Relaxed structures from a DFT study of an O vacancy near the interface of amorphous Al2O3 on amorphous InGaZnO4

They can include metastable forms and reference structures, such as a clean host or a free molecule. Learned potentials proposed many of the starting structures, and made any amorphous part.

A periodic cell (Al104Ga40In40O315Zn40), relaxed in HSE06:
539
Lattice="11 11 0 -11 11 0 0 0 25.6374" pbc="T T T"
O 7.587 9.438 0.166
O -3.422 9.453 0.216
O 0.272 9.893 0.232
O 0.244 20.889 0.218
Ga -2.683 3.735 0.29
Ga -2.691 14.745 0.317
In 2.608 3.97 0.492
In 2.588 14.945 0.491
O -5.305 7.188 0.639
O 5.763 7.224 0.645
Zn -4.088 11.214 0.649
Zn 6.881 11.173 0.638
Zn -7.471 11.539 0.665
Zn 3.545 11.543 0.668
In 3.624 7.542 1.045
In -1.59 9.061 1.042
In -1.612 20.049 1.047
O -2.008 5.315 1.063
In -0.034 6.123 1.135
In -7.432 7.513 1.057
O 1.417 7.691 1.091
Ga -5.272 16.342 1.056
O -2 16.31 1.101
Ga 5.687 16.305 1.068
O 1.374 18.7 1.103
O -5.139 14.224 1.15
O 5.839 14.225 1.177
In -0.043 17.12 1.152
O 3.872 5.421 1.253
O 3.834 16.395 1.285
O -1.902 2.677 1.609
Zn 0.01 2.87 1.604
O -7.669 9.8 1.576
O 3.346 9.803 1.58
O -7.937 13.215 1.626
O 3.058 13.203 1.636
O -1.914 13.664 1.613
Zn -0.003 13.871 1.623
O 0.393 0.934 1.716
O 0.393 11.942 1.727
Zn -9.551 9.638 1.805
Zn 1.469 9.615 1.822
O 0.939 4.463 2.172
O 0.929 15.459 2.184
O -5.189 11.287 2.311
O 5.807 11.274 2.316
O -1.334 7.517 2.509
O -2.188 10.544 2.482
O 8.803 10.542 2.482
O -1.343 18.523 2.53
Ga -5.174 13.109 2.551
Ga 5.824 13.095 2.561
O -4.615 5.565 2.854
Zn -2.552 5.781 2.915
O -4.606 16.566 2.857
Zn -2.545 16.799 2.949
O -6.706 7.696 3.064
O 4.31 7.701 3.065
Ga -0.624 11.272 3.085
Ga 10.37 11.275 3.077
Ga -8.141 13.018 3.426
Ga 2.855 13.012 3.436
Zn -2.136 2.847 3.514
O 0.418 9.704 3.485
In -6.726 9.871 3.452
In 4.281 9.875 3.463
Zn -2.138 13.848 3.522
O 0.416 20.712 3.487
O 1.077 6.705 3.691
O 1.077 17.706 3.701
O -3.828 13.041 3.808
O 7.177 13.034 3.807
Ga -0.248 7.956 3.944
O -6.385 13.662 3.866
O 4.614 13.651 3.877
Ga 1.364 4.864 3.958
Zn -5.986 15.671 3.975
Zn 5.007 15.663 3.976
Ga 1.364 15.863 3.965
Ga -0.242 18.965 3.95
In -3.612 10.9 4.128
In 7.392 10.898 4.134
O -8.086 11.343 4.115
O 2.909 11.337 4.125
Zn 2.896 7.107 4.25
O -1.698 4.544 4.256
In -4.982 7.323 4.28
In 6.025 7.328 4.287
O -1.689 15.536 4.273
Zn 2.894 18.107 4.267
O 1.652 2.998 4.359
O -4.968 9.38 4.389
O 6.033 9.384 4.414
O 1.654 13.997 4.37
O -0.877 1.441 4.478
O -0.877 12.441 4.482
O 3.224 5.171 4.552
O 3.223 16.17 4.561
O -3.107 6.901 5.011
Zn -9.382 10.175 5.025
Zn 1.615 10.164 5.031
O -3.101 17.896 5.014
O -8.022 8.823 5.124
O 2.977 8.816 5.122
O -2.25 10.068 5.506
O 8.754 10.066 5.51
Ga -5.294 13.396 5.498
Ga 5.704 13.395 5.507
O -4.82 15.196 5.525
O 6.177 15.196 5.523
Zn 0.136 2.953 5.67
O -0.373 8.102 5.735
Zn 0.132 13.957 5.674
O -0.368 19.106 5.743
O 0.866 4.908 5.875
In -2.755 5.005 5.95
O -4.427 11.867 5.934
O 6.578 11.872 5.94
O 0.866 15.908 5.884
In -2.752 16 5.961
O -5.942 6.836 6.118
O 5.059 6.834 6.12
In 2.796 4.032 6.364
In 2.794 15.029 6.372
In -1.225 11.536 6.49
In 9.777 11.536 6.489
In -2.345 8.226 6.569
O -6.86 13.318 6.577
O 4.14 13.316 6.585
In -2.339 19.225 6.575
Zn 0.283 6.537 6.717
O -10.169 10.734 6.721
O 0.826 10.731 6.723
Zn 0.285 17.537 6.721
In -7.127 8.295 6.931
In 3.872 8.292 6.93
O -1.263 2.598 7.032
O -1.266 13.597 7.035
Zn -8.256 11.938 7.113
Zn 2.743 11.936 7.115
O 1.497 2.537 7.186
O 1.495 13.533 7.19
O -6.842 10.391 7.294
O 4.156 10.389 7.293
Zn -5.365 5.397 7.384
O -1.604 6.304 7.366
Zn -5.365 16.396 7.386
O -1.602 17.303 7.372
O 1.732 7.695 7.612
O 1.736 18.695 7.613
In -4.624 10.818 7.669
In 6.378 10.816 7.67
O -3.565 4.434 7.782
O -3.938 8.813 7.807
O 7.064 8.812 7.809
O -3.567 15.434 7.791
Ga 0.824 9.309 7.924
Ga 0.825 20.309 7.919
O 3.991 4.492 7.995
O 3.992 15.492 7.999
O -2.557 11.421 8.152
O 8.445 11.422 8.153
In -2.908 13.557 8.512
In 8.093 13.558 8.508
Ga -6.583 13.719 8.555
Ga 4.418 13.718 8.56
O -0.862 9.06 8.654
O -4.914 12.89 8.653
O 6.087 12.891 8.656
O -0.86 20.06 8.654
In 0.249 3.019 8.812
In 0.249 14.017 8.816
Zn -2.437 5.512 9.011
O -6.797 8.327 9.025
O 4.202 8.326 9.024
Zn -2.437 16.511 9.017
O -7.66 12.169 9.111
O 3.341 12.166 9.114
Ga -7.108 10.222 9.186
Ga 3.892 10.22 9.185
O -5.083 6.111 9.278
O 5.916 6.112 9.28
O -9.018 9.771 9.348
O 1.982 9.77 9.351
O -0.025 1.094 9.55
O -1.556 3.791 9.633
Zn 2.256 7.593 9.579
In -4.702 8.138 9.642
In 6.298 8.138 9.643
O -0.025 12.092 9.553
O -1.556 14.79 9.636
Zn 2.256 18.596 9.58
O -5.295 10.382 9.783
O 5.706 10.381 9.781
O 1.663 3.902 10.019
In -1.627 10.926 9.989
In 9.375 10.927 9.99
O 1.663 14.903 10.021
Zn -9.323 11.513 10.145
Zn 1.678 11.512 10.148
O -2.671 7.057 10.225
Ga -1.012 7.907 10.152
O -2.67 18.058 10.228
Ga -1.011 18.909 10.154
Ga 4.702 5.297 10.377
O 0.487 6.926 10.4
O -6.486 14.44 10.37
O 4.513 14.44 10.373
Ga 4.701 16.298 10.374
O 0.488 17.928 10.402
Zn -4.858 12.236 10.555
Zn 6.145 12.235 10.555
O -2.906 12.501 10.591
O 8.096 12.502 10.591
O 3.221 6.433 10.77
O 3.221 17.433 10.769
Ga 2.866 3.029 11.189
Ga 2.865 14.031 11.193
O -1.255 9.374 11.314
O -1.254 20.375 11.316
In 1.189 5.327 11.611
In 1.188 16.33 11.614
In -1.807 2.845 11.741
O -8.82 12.423 11.72
O 2.18 12.425 11.723
In -1.808 13.845 11.741
O -7.619 9.365 11.864
O 3.382 9.366 11.864
O -5.556 5.936 12.034
O 5.443 5.937 12.036
Zn -3.457 6.272 11.974
Ga -6.776 7.522 11.99
Ga 4.223 7.523 11.99
O -5.107 8.489 11.958
O 5.892 8.488 11.958
Zn -3.455 17.273 11.977
O -5.74 12.216 12.24
O 5.26 12.216 12.239
O -0.058 3.698 12.267
O -0.061 14.702 12.266
O -2.887 4.518 12.402
Zn -6.008 10.332 12.421
Zn 4.992 10.333 12.422
O -2.889 15.517 12.402
O 2.843 4.267 12.515
O 2.841 15.27 12.518
O -0.867 1.092 12.799
O -0.868 12.094 12.8
Ga 0.954 1.273 13.071
Ga -1.209 8.937 13.112
Ga 0.954 12.275 13.075
Ga -1.208 19.939 13.116
O -2.705 7.756 13.216
O -2.704 18.757 13.217
Ga 2.286 9.116 13.35
Zn 4.353 4.902 13.444
O 0.542 8.281 13.437
Ga -8.713 9.113 13.35
Zn 4.353 15.904 13.445
O 0.543 19.281 13.44
O 3.268 7.359 13.526
O 3.271 18.358 13.527
O 0.599 5.615 13.655
Ga -5.062 13.037 13.699
Ga 5.939 13.038 13.697
O 0.596 16.617 13.658
Ga -4.316 8.436 13.769
Ga 6.685 8.436 13.769
O -3.212 13.184 13.787
O 7.788 13.185 13.785
O -9.459 10.755 13.931
O 1.538 10.755 13.933
O -5.127 14.839 14.029
O 5.873 14.84 14.028
Al 0.061 4 14.054
Al -3.244 4.058 14.066
O -4.757 10.184 14.083
O 6.244 10.185 14.081
Al 0.056 15.002 14.052
Al -3.245 15.058 14.066
O 1.019 2.545 14.345
O 1.017 13.549 14.346
O -1.516 9.938 14.6
O 9.487 9.937 14.607
Al 0.651 6.983 14.662
Al 0.649 17.983 14.667
O -1.553 3.82 14.848
In -1.694 12.068 14.796
In 9.307 12.068 14.795
O -1.555 14.822 14.85
O -3.526 5.578 15.047
O -3.528 16.579 15.045
O -7.889 9.23 15.127
O 3.109 9.231 15.125
O -5.252 7.607 15.23
O 5.746 7.606 15.227
Al -7.352 7.507 15.341
Al 3.648 7.507 15.337
O 4.132 5.699 15.358
O -5.682 12.45 15.382
O 5.318 12.452 15.379
O 4.133 16.701 15.362
O -0.798 7.237 15.613
O -0.798 18.238 15.62
Al -9.051 10.441 15.672
Al 1.948 10.441 15.675
Al -4.815 10.931 15.681
Al 6.186 10.933 15.679
Al -5.164 5.687 15.832
O 1.979 6.775 15.758
Al -5.165 16.684 15.831
O 1.979 17.776 15.76
O 3.08 3.408 15.854
O 3.078 14.41 15.854
Al 1.412 2.53 16.096
O 0.674 4.271 16.123
Al 2.457 5.052 16.101
Al -2.36 6.492 16.066
Al -1.168 8.973 16.056
Al 1.407 13.534 16.097
O 0.672 15.273 16.132
Al 2.456 16.054 16.107
Al -2.362 17.492 16.067
Al -1.168 19.974 16.067
O -3.176 11.317 16.227
O 7.824 11.32 16.225
O -8.754 12.004 16.325
O 2.24 12.007 16.323
O -2.806 8.248 16.375
O 8.19 8.248 16.376
O 0.461 9.667 16.387
Al -6.397 13.762 16.424
Al 4.602 13.765 16.419
O 0.467 20.666 16.387
O -0.467 1.878 16.459
O -0.47 12.879 16.459
Al -1.165 3.581 16.668
Al -1.168 14.58 16.67
O -5.466 9.752 16.806
O 5.533 9.753 16.801
O -5.245 15.099 16.784
O 5.756 15.101 16.784
Al -4.485 8.218 16.937
Al 6.509 8.216 16.934
O -2.063 5.146 17.205
O -2.919 13.808 17.25
O 8.085 13.812 17.247
O -2.07 16.143 17.205
O -7.037 7.667 17.305
O 3.963 7.668 17.298
O -4.337 6.39 17.366
O -4.342 17.388 17.366
Al -3.708 4.324 17.626
Al -3.712 15.32 17.629
O -8.273 10.167 17.708
O 2.722 10.167 17.698
Al 4.186 9.316 17.843
Al -3.097 12.154 17.78
Al 7.903 12.158 17.777
O 2.526 5.218 17.87
Al -6.811 9.313 17.852
O -6.699 12.936 17.938
O 4.295 12.935 17.93
O 2.527 16.218 17.876
O 1.539 2.579 18.075
Al 0.978 9.585 18.098
O 1.534 13.582 18.077
Al 0.983 20.586 18.097
Al -8.362 12.059 18.155
Al 2.631 12.062 18.152
Al 2.733 6.882 18.336
Al 2.732 17.883 18.346
O -0.676 3.516 18.505
O -0.683 14.515 18.51
Al 1.153 4.31 18.636
O 1.376 7.952 18.577
O -0.806 9.095 18.582
O 6.487 11.543 18.648
Al 1.145 15.314 18.633
O 1.374 18.953 18.578
O -0.811 20.097 18.57
Al -0.11 1.795 18.653
O -4.268 8.494 18.72
O 6.722 8.491 18.717
O -4.509 11.542 18.657
Al -0.112 12.796 18.659
O -10.138 11.206 18.847
O 0.869 11.209 18.846
O -1.672 11.814 18.759
O 9.326 11.817 18.758
O 0.122 5.75 18.91
O 0.112 16.756 18.89
Al -3.795 6.783 19.149
Al -3.798 17.782 19.146
Al -1.54 5.051 19.216
Al -1.543 16.055 19.214
O -3.536 4.749 19.335
O -2.057 6.835 19.333
Al -0.305 7.441 19.288
O -3.537 15.745 19.338
O -2.062 17.838 19.327
Al -0.31 18.442 19.28
Al -5.88 12.515 19.479
Al 5.116 12.517 19.468
O -6.453 9.352 19.637
O 4.543 9.36 19.627
Al -1.518 10.306 19.663
Al 9.479 10.306 19.656
Al -4.622 9.969 19.796
Al 6.375 9.973 19.785
O 3.471 6.74 19.942
O -7.656 11.891 19.89
O 3.339 11.897 19.887
O 3.457 17.744 19.957
O 1.895 4.242 20.342
O 1.867 15.251 20.347
O -5.053 6.393 20.352
O 5.959 6.394 20.364
O 5.977 13.815 20.448
O 0.449 1.919 20.457
O -3.008 10.169 20.508
O 7.987 10.171 20.497
O 0.442 12.919 20.462
O -5.027 13.815 20.473
Al -6.158 7.767 20.743
Al 4.848 7.772 20.726
Al -10.046 11.2 20.734
Al 0.967 11.203 20.731
Al -4.839 15.635 20.807
Al 6.146 15.633 20.788
O -1.232 4.709 20.945
O -8.946 9.765 20.855
O 2.067 9.765 20.863
Al -7.255 10.472 20.942
Al 3.754 10.484 20.939
O -5.428 11.359 20.884
O 5.568 11.365 20.877
O -1.236 15.727 20.947
O 0.103 7.48 21.014
O 0.092 18.487 21.008
Al 2.953 5.482 21.057
O -0.562 10.376 21.095
Al 2.933 16.481 21.064
O -0.577 21.371 21.1
O 6.185 8.805 21.445
Al 1.311 3.004 21.473
O -4.804 8.787 21.457
Al 1.281 14.019 21.48
O 4.363 15.576 21.643
O 4.382 4.612 21.685
Al 0.056 5.779 21.808
Al 1.663 8.171 21.773
Al -4.401 12.661 21.819
Al 6.599 12.68 21.797
Al 0.02 16.814 21.83
Al 1.651 19.178 21.774
O -7.394 8.245 22.005
O 3.619 8.228 21.999
O 1.825 6.284 22.147
Al -3.409 9.615 22.133
Al 7.579 9.628 22.124
O 8.255 13.359 22.233
O 1.803 17.286 22.159
O -3.822 4.855 22.303
O -2.735 13.338 22.252
O -3.799 15.85 22.316
Al -2.134 4.201 22.389
Al -2.114 15.187 22.395
O -10.017 11.47 22.541
O 0.99 11.467 22.543
O -8.303 13.452 22.505
O 2.668 13.468 22.514
O 0.452 3.985 22.628
O 0.401 14.986 22.64
O -7.143 10.931 22.749
O 3.863 10.945 22.749
Al -0.395 10.234 22.877
Al -6.848 14.362 22.916
Al 4.135 14.364 22.913
Al -0.412 21.222 22.881
O 9.008 9.036 23
O -1.943 9.069 22.988
O -4.01 11.099 23.006
O 7.016 11.14 22.988
O -1.216 5.935 23.084
O -5.392 13.381 23.13
O 5.592 13.374 23.118
O -1.283 16.942 23.104
O 0.77 8.854 23.275
Al -8.543 11.846 23.303
Al 2.459 11.855 23.305
O 0.761 19.862 23.271
O -5.966 6.456 23.602
Al -6.861 7.914 23.63
Al 4.193 7.991 23.62
Al -4.424 5.756 23.711
O 5.225 6.614 23.654
Al -5.656 10.83 23.716
Al 5.365 10.896 23.706
Al -4.273 16.824 23.728
Al -1.717 7.456 23.758
Al 8.675 12.704 23.844
Al -1.88 18.426 23.827
Al -2.301 12.715 23.871
O -1.687 3.535 24.183
O -3.416 7.157 24.187
O -5.642 9.128 24.24
O 5.409 9.192 24.221
O -1.013 11.517 24.187
O 9.967 11.509 24.165
O -1.685 14.523 24.213
Al 0.102 3.906 24.316
Al 0.099 14.904 24.337
O 2.868 8.07 24.747
O -6.919 14.487 24.68
O 4.066 14.48 24.678
O 2.818 19.04 24.757
Al 1.063 8.39 25.002
O -8.87 11.515 24.959
O 2.142 11.517 24.961
Al -5.293 13.611 25.019
Al 5.721 13.66 25.024
Al 1.018 19.376 24.995
O -4.311 4.604 25.098
Al 6.603 8.159 25.076
O -4.241 15.675 25.122
O 1.01 5.101 25.212
O -0.723 7.653 25.218
Al -4.448 8.211 25.18
O -5.819 11.797 25.211
O 5.194 11.828 25.22
O -3.506 12.945 25.173
O 7.5 12.965 25.168
O 0.999 16.109 25.22
O -0.77 18.636 25.219
O 0.552 2.539 25.316
O 0.579 13.547 25.335
Al 0.417 0.719 25.479
Al 0.436 11.723 25.497
